Relaxed structures: Fm-3m YH2(110) on R-3m NaYS2(10-14)

5 cells of YH2(110) on 3 of NaYS2(10-14), with [1-11] along [3-2-1-1]; the film is strained by +3.1% and −3.4% in the plane and −0.6% along its normal. The learned potential PET-MAD placed the film on the substrate, for up to three pairs of terminations. DFT then relaxed up to 6 Å on each side of the interface, with the rest of the substrate held and the rest of the film rigid, and the same atoms of each slab alone.

The interface (70 H, 21 Na, 42 S and 56 Y atoms), relaxed in r2SCAN+rVV10:
189
Lattice="3.9587 7.9919 0 -7.9174 7.9919 0 0 0 44.8" pbc="T T F"
S -5.935 6.346 7.021
S -1.977 6.346 7.021
S 1.982 6.346 7.021
Na -3.955 4.248 7.142
Na 0.003 4.247 7.142
Na -3.955 12.239 7.142
S -1.979 2.053 7.219
S -5.938 10.045 7.219
S -1.979 10.045 7.219
Y 0.002 0.126 7.305
Y -3.957 8.118 7.305
Y 0.002 8.118 7.305
S 0 0.292 9.945
Na -5.94 6.169 9.938
Na -1.981 6.169 9.938
Na 1.978 6.169 9.938
S -3.959 8.284 9.945
S 0 8.284 9.945
Y -1.979 2.21 9.95
S -3.96 4.085 10.04
S -0.001 4.085 10.04
Y -5.938 10.202 9.95
Y -1.979 10.202 9.95
S -3.96 12.077 10.04
S -1.979 2.248 12.711
S -5.938 10.239 12.711
S -1.979 10.239 12.711
Na 0 0.148 12.781
Y -3.959 4.144 12.781
Y 0 4.144 12.781
Na -3.959 8.14 12.781
Na 0 8.14 12.781
Y -3.959 12.136 12.781
S -5.938 6.041 12.852
S -1.979 6.041 12.852
S 1.979 6.041 12.852
S -3.959 4.208 15.523
S 0 4.208 15.523
S -3.959 12.2 15.523
Na -1.979 2.109 15.594
Y -5.938 6.105 15.594
Y -1.979 6.105 15.594
Y 1.979 6.105 15.594
Na -5.938 10.101 15.594
Na -1.979 10.101 15.594
S 0 0.01 15.664
S -3.959 8.002 15.664
S 0 8.002 15.664
S -5.938 6.169 18.335
S -1.979 6.169 18.335
S 1.979 6.169 18.335
Y 0 0.074 18.406
Na -3.959 4.07 18.406
Na 0 4.07 18.406
Y -3.959 8.066 18.406
Y 0 8.066 18.406
Na -3.959 12.062 18.406
S -5.938 9.963 18.477
S -1.979 9.963 18.477
S 1.979 9.963 18.477
S 0.033 0.097 21.116
S -0.033 8.15 21.117
Y -1.916 2.009 21.244
Na -5.883 5.992 21.219
Na -1.961 5.983 21.232
Na 1.849 6.025 21.241
S -3.97 8.135 21.174
Y -5.961 10.049 21.224
Y -2.022 10.042 21.217
S 0.03 11.87 21.236
S -4.008 11.964 21.224
S -0.004 3.891 21.469
Na -0.224 8.018 23.776
Na -3.848 15.762 23.76
Y 0.064 11.83 23.895
Y -4.098 12.193 23.884
S -1.865 1.903 24.024
S -5.863 10.098 24.043
S -2.064 10.189 23.999
S -2.074 5.788 24.131
Na -3.983 7.901 24.082
S 1.751 6.002 24.186
S -1.962 13.699 24.194
Y -0.034 3.95 24.484
H 0.158 11.694 26.217
H -4.146 12.161 26.217
H 0.485 2.834 26.494
H -0.469 5.017 26.531
H -1.615 7.531 26.691
H -6.251 8.327 26.673
Y -1.993 11.949 26.687
Y -0.499 0.833 26.842
Y -2.69 5.614 26.811
H 2.71 6.822 26.819
Y 0.558 6.995 26.799
H 1.306 9.027 26.768
H -3.05 9.983 26.803
Y -5.2 10.248 26.782
H -4.828 5.865 26.875
H -1.354 10.733 28.401
H -5.714 11.538 28.446
H -2.577 13.132 28.422
H -0.999 1.963 28.541
Y 0.008 3.925 28.464
H -2.183 4.312 28.467
H 1.024 5.888 28.533
H -3.338 6.76 28.53
Y -5.532 7.142 28.491
H -0.167 8.292 28.481
Y -2.352 8.725 28.475
H -4.548 9.113 28.506
Y 0.797 10.3 28.509
Y -4.727 13.54 28.538
H -3.758 15.554 28.503
Y -0.381 0.737 30.33
H 0.591 2.763 30.329
H -0.564 5.098 30.326
Y -2.751 5.532 30.323
H -4.944 5.948 30.323
H 2.604 6.697 30.328
Y 0.404 7.13 30.319
H -1.778 7.548 30.334
H -6.113 8.316 30.342
H 1.377 9.161 30.319
H -2.944 9.906 30.321
Y -5.135 10.324 30.315
H 0.227 11.51 30.319
Y -1.964 11.923 30.297
H -4.158 12.333 30.33
H -0.968 1.924 32.143
Y 0.013 3.932 32.143
H -2.172 4.342 32.144
H 0.995 5.94 32.144
H -3.343 6.719 32.143
Y -5.529 7.128 32.143
H -0.176 8.317 32.143
Y -2.362 8.727 32.143
H -4.547 9.137 32.144
Y 0.805 10.325 32.143
H -1.38 10.735 32.144
H -5.718 11.514 32.143
H -2.551 13.112 32.143
Y -4.737 13.522 32.143
H -3.755 15.53 32.144
Y -0.382 0.735 33.948
Y -2.757 5.53 33.948
Y 0.41 7.129 33.948
Y -5.132 10.326 33.948
Y -1.965 11.924 33.948
H 0.587 2.767 33.963
H -0.561 5.101 33.965
H -4.955 5.964 33.963
H 2.606 6.699 33.965
H -1.788 7.562 33.963
H -6.103 8.298 33.965
H 1.379 9.161 33.963
H -2.936 9.896 33.965
H 0.231 11.495 33.965
H -4.163 12.357 33.963
H -0.977 1.949 35.781
Y 0.015 3.933 35.834
H -2.164 4.324 35.779
H 1.003 5.922 35.779
H -3.353 6.744 35.781
Y -5.527 7.13 35.834
H -0.186 8.342 35.781
Y -2.36 8.729 35.834
H -4.539 9.119 35.779
Y 0.807 10.327 35.834
H -1.372 10.717 35.779
H -5.728 11.539 35.781
H -2.561 13.137 35.781
Y -4.736 13.524 35.834
H -3.748 15.512 35.779
Y -0.376 0.739 37.42
Y -2.751 5.534 37.42
Y 0.416 7.132 37.42
Y -5.127 10.329 37.42
Y -1.96 11.927 37.42
H 0.631 2.685 37.765
H -0.595 5.193 37.757
H -4.911 5.882 37.765
H 2.572 6.791 37.757
H -1.744 7.48 37.765
H -6.137 8.39 37.757
H 1.423 9.079 37.765
H -2.97 9.988 37.757
H 0.197 11.587 37.757
H -4.12 12.276 37.765

The strained slab of Fm-3m YH2(110) alone (70 H and 35 Y atoms), relaxed in r2SCAN+rVV10:
105
Lattice="3.9587 7.9919 0 -7.9174 7.9919 0 0 0 25.6" pbc="T T F"
H 0.615 2.695 7.221
H -0.595 5.168 7.223
H -4.928 5.892 7.221
H 2.572 6.767 7.223
H -1.761 7.49 7.221
H -6.138 8.365 7.223
H 1.406 9.089 7.221
H -2.971 9.964 7.223
H 0.196 11.562 7.223
H -4.136 12.285 7.221
Y -0.387 0.735 7.516
Y -2.762 5.53 7.516
Y 0.405 7.128 7.516
Y -5.137 10.325 7.516
Y -1.97 11.924 7.516
H -0.985 1.947 9.149
Y 0.008 3.931 9.128
H -2.166 4.316 9.149
H 1.001 5.914 9.149
H -3.36 6.742 9.149
Y -5.534 7.128 9.128
H -0.193 8.341 9.149
Y -2.367 8.726 9.128
H -4.541 9.111 9.149
Y 0.8 10.325 9.128
H -1.374 10.71 9.149
H -5.735 11.537 9.149
H -2.568 13.136 9.149
Y -4.742 13.521 9.128
H -3.749 15.505 9.149
Y -0.388 0.733 10.983
H 0.584 2.76 10.982
H -0.569 5.1 10.983
Y -2.764 5.528 10.983
H -4.958 5.957 10.982
H 2.598 6.698 10.983
Y 0.403 7.127 10.983
H -1.792 7.556 10.982
H -6.111 8.296 10.983
H 1.375 9.154 10.982
H -2.944 9.895 10.983
Y -5.139 10.323 10.983
H 0.223 11.493 10.983
Y -1.972 11.922 10.983
H -4.167 12.351 10.982
H -0.974 1.921 12.802
Y 0.008 3.929 12.802
H -2.178 4.339 12.803
H 0.989 5.938 12.803
H -3.349 6.716 12.802
Y -5.535 7.126 12.802
H -0.182 8.315 12.802
Y -2.368 8.724 12.802
H -4.553 9.134 12.803
Y 0.799 10.322 12.802
H -1.386 10.733 12.803
H -5.724 11.511 12.802
H -2.557 13.11 12.802
Y -4.743 13.519 12.802
H -3.761 15.528 12.803
Y -0.388 0.733 14.607
H 0.581 2.764 14.622
H -0.567 5.098 14.624
Y -2.763 5.528 14.607
H -4.961 5.961 14.622
H 2.6 6.697 14.624
Y 0.404 7.126 14.607
H -1.794 7.559 14.622
H -6.109 8.295 14.624
H 1.373 9.158 14.622
H -2.942 9.893 14.624
Y -5.138 10.323 14.607
H 0.225 11.492 14.624
Y -1.971 11.921 14.607
H -4.169 12.355 14.622
H -0.983 1.946 16.44
H -2.17 4.321 16.438
H 0.997 5.919 16.438
H -3.358 6.741 16.44
H -0.192 8.34 16.44
H -4.545 9.116 16.438
H -1.378 10.714 16.438
H -5.734 11.536 16.44
H -2.567 13.135 16.44
H -3.754 15.51 16.438
Y 0.009 3.931 16.494
Y -5.533 7.128 16.494
Y -2.366 8.726 16.494
Y 0.801 10.324 16.494
Y -4.741 13.521 16.494
Y -0.382 0.736 18.079
Y -2.757 5.531 18.079
Y 0.41 7.13 18.079
Y -5.133 10.326 18.079
Y -1.966 11.925 18.079
H 0.625 2.683 18.424
H -0.601 5.191 18.416
H -4.917 5.88 18.424
H 2.566 6.789 18.416
H -1.75 7.478 18.424
H -6.143 8.387 18.416
H 1.417 9.076 18.424
H -2.976 9.986 18.416
H 0.191 11.584 18.416
H -4.126 12.273 18.424
